Relaxed structures: YSc0.25In0.75O3/Ba0.5Sr0.5TiO3 on Sr0.5Pb0.5TiO3(001)

Each layer is strained to the substrate's lattice, and an alloy is one ordered cell. In a superlattice, the layers' middles were held while the interfaces relaxed.

Bulk YSc0.25In0.75O3, strained in its (001) plane, started from a⁻a⁻c⁺ tilts (YSc0.25In0.75O3), relaxed in r2SCAN:
{"group": "P-1", "cell": {"a": 5.544, "b": 5.544, "c": 8.236, "alpha": 90.06, "beta": 90.09, "gamma": 90.0}, "sites": [["In", "1a", 0, 0, 0], ["In", "1b", 0, 0, 0.5], ["In", "1e", 0.5, 0.5, 0], ["O", "2i", 0.1398, 0.9366, 0.2498], ["O", "2i", 0.1959, 0.697, 0.9177], ["O", "2i", 0.199, 0.6917, 0.5691], ["O", "2i", 0.3051, 0.1967, 0.9208], ["O", "2i", 0.3094, 0.199, 0.5723], ["O", "2i", 0.3632, 0.4382, 0.256], ["Sc", "1h", 0.5, 0.5, 0.5], ["Y", "2i", 0.0222, 0.4426, 0.7444], ["Y", "2i", 0.4773, 0.9418, 0.7468]]}

Bulk YSc0.25In0.75O3, strained in its (001) plane, started from a⁻a⁻c⁻ tilts (YSc0.25In0.75O3), relaxed in r2SCAN:
{"group": "P-1", "cell": {"a": 5.544, "b": 5.544, "c": 8.236, "alpha": 90.06, "beta": 90.1, "gamma": 90.0}, "sites": [["In", "1a", 0, 0, 0], ["In", "1b", 0, 0, 0.5], ["In", "1e", 0.5, 0.5, 0], ["O", "2i", 0.1398, 0.9365, 0.2497], ["O", "2i", 0.1959, 0.697, 0.9177], ["O", "2i", 0.199, 0.6917, 0.5691], ["O", "2i", 0.3052, 0.1967, 0.9209], ["O", "2i", 0.3094, 0.199, 0.5723], ["O", "2i", 0.3632, 0.4381, 0.256], ["Sc", "1h", 0.5, 0.5, 0.5], ["Y", "2i", 0.0222, 0.4426, 0.7444], ["Y", "2i", 0.4773, 0.9419, 0.7468]]}

Bulk Ba0.5Sr0.5TiO3, strained in its (001) plane, started from a⁻a⁻c⁻ tilts (Ba0.5Sr0.5TiO3), relaxed in r2SCAN:
{"group": "P4/mmm", "cell": {"a": 5.544, "c": 3.97}, "sites": [["Ba", "1d", 0.5, 0.5, 0.5], ["O", "2e", 0, 0.5, 0.5], ["O", "4j", 0.2462, 0.2462, 0], ["Sr", "1b", 0, 0, 0.5], ["Ti", "2f", 0, 0.5, 0]]}

A superlattice of the two layers (5 Ba, 10 In, 72 O, 3 Sc, 6 Sr, 11 Ti and 13 Y atoms), relaxed in r2SCAN:
120
Lattice="5.544 0 0 0 5.544 0 -0.0429 0.0283 48.5992" pbc="T T T"
O 3.916 0.981 0.001
O 4.69 3.82 0.125
O 0.109 0.066 1.93
O 2.614 2.759 2.033
Ba 2.764 5.498 2.003
Sr 0.02 2.711 2.11
O 4.16 1.413 3.938
O 4.156 4.147 3.919
O 1.355 1.385 4.033
Ti 2.789 2.724 3.96
O 1.317 4.128 4.013
Ti 0.034 5.499 3.964
Sr 0.003 2.757 5.981
O 2.789 2.773 5.96
Ba 2.774 5.533 5.96
O 5.517 5.54 5.952
O 1.365 1.407 7.937
O 4.179 1.407 7.94
Ti 2.772 2.772 7.939
O 1.365 4.137 7.937
O 4.179 4.137 7.94
Ti 0 5.544 7.939
Sr 0 2.773 9.923
O 2.77 2.772 9.923
O 0.002 5.544 9.923
Ba 2.772 5.544 9.923
O 1.365 1.407 11.909
O 4.179 1.407 11.906
Ti 2.772 2.772 11.908
O 1.365 4.137 11.91
O 4.179 4.137 11.907
Ti 0 5.544 11.908
Sr 0 2.771 13.893
O 2.774 2.772 13.893
O -0.002 5.544 13.893
Ba 2.772 5.544 13.893
O 1.356 1.399 15.84
O 1.334 4.126 15.832
O 4.167 1.421 15.921
Ti 2.758 2.769 15.885
O 4.152 4.143 15.915
Ti 0.011 5.533 15.891
Sr -0.003 2.758 17.777
Ba 2.753 5.55 17.84
O 2.609 2.789 17.875
O 0.096 5.535 17.859
O 4.355 3.993 19.644
O 4.093 1.279 19.664
Ti 5.467 0.102 19.897
Ti 2.862 2.901 19.893
O 1.312 1.44 20.076
O 1.625 4.331 20.187
Y 2.677 0.319 21.748
O 3.209 2.572 21.709
Sr 0.083 2.976 21.773
O 4.971 5.477 21.758
O 1.28 1.548 23.223
O 1.899 4.53 23.331
In 2.787 2.758 23.945
In 0.127 5.513 23.921
O 4 1.132 24.525
O 4.55 3.843 24.498
Y 2.953 5.24 25.904
O 0.835 0.358 25.983
Y 5.442 2.449 26.005
O 2.04 3.131 25.999
O 3.846 1.124 27.379
O 4.43 3.867 27.396
Sc 2.779 2.79 28.005
In 0.007 5.552 28.01
O 1.106 1.722 28.576
O 1.698 4.432 28.635
Y 2.636 0.333 30.043
O 3.53 2.438 30.011
Y 0.127 3.103 30.025
O 4.756 5.202 30.065
O 1.071 1.69 31.449
O 1.676 4.464 31.474
In 2.756 2.783 32.127
In -0.016 5.555 32.127
O 3.835 1.102 32.779
O 4.44 3.876 32.804
O 0.755 0.365 34.184
Y 5.401 2.467 34.232
O 1.994 3.128 34.235
Y 2.878 5.234 34.212
O 3.807 1.118 35.649
O 4.418 3.85 35.675
Sc 2.749 2.787 36.245
In -0.023 5.559 36.245
O 1.079 1.725 36.814
O 1.691 4.457 36.84
Y 2.62 0.34 38.277
O 3.504 2.447 38.255
Y 0.097 3.107 38.258
O 4.743 5.21 38.306
O 1.066 1.7 39.679
O 1.658 4.472 39.701
In -0.019 0.028 40.364
In 2.738 2.8 40.364
O 3.838 1.132 41.018
O 4.422 3.902 41.033
O 0.774 0.401 42.42
Y 5.369 2.492 42.464
O 1.965 3.161 42.467
Y 2.9 5.258 42.455
O 3.835 1.155 43.879
O 4.395 3.904 43.886
In 0.018 0.032 44.466
Sc 2.719 2.81 44.466
O 1.098 1.727 45.135
O 1.699 4.47 45.128
O 3.462 2.532 46.41
O 4.868 5.288 46.543
Y 2.659 0.367 46.558
Y 0.079 3.112 46.594
O 1.582 4.507 48.031
O 1.067 1.577 48.065
Ti 5.41 0.033 48.479
In 2.808 2.857 48.473
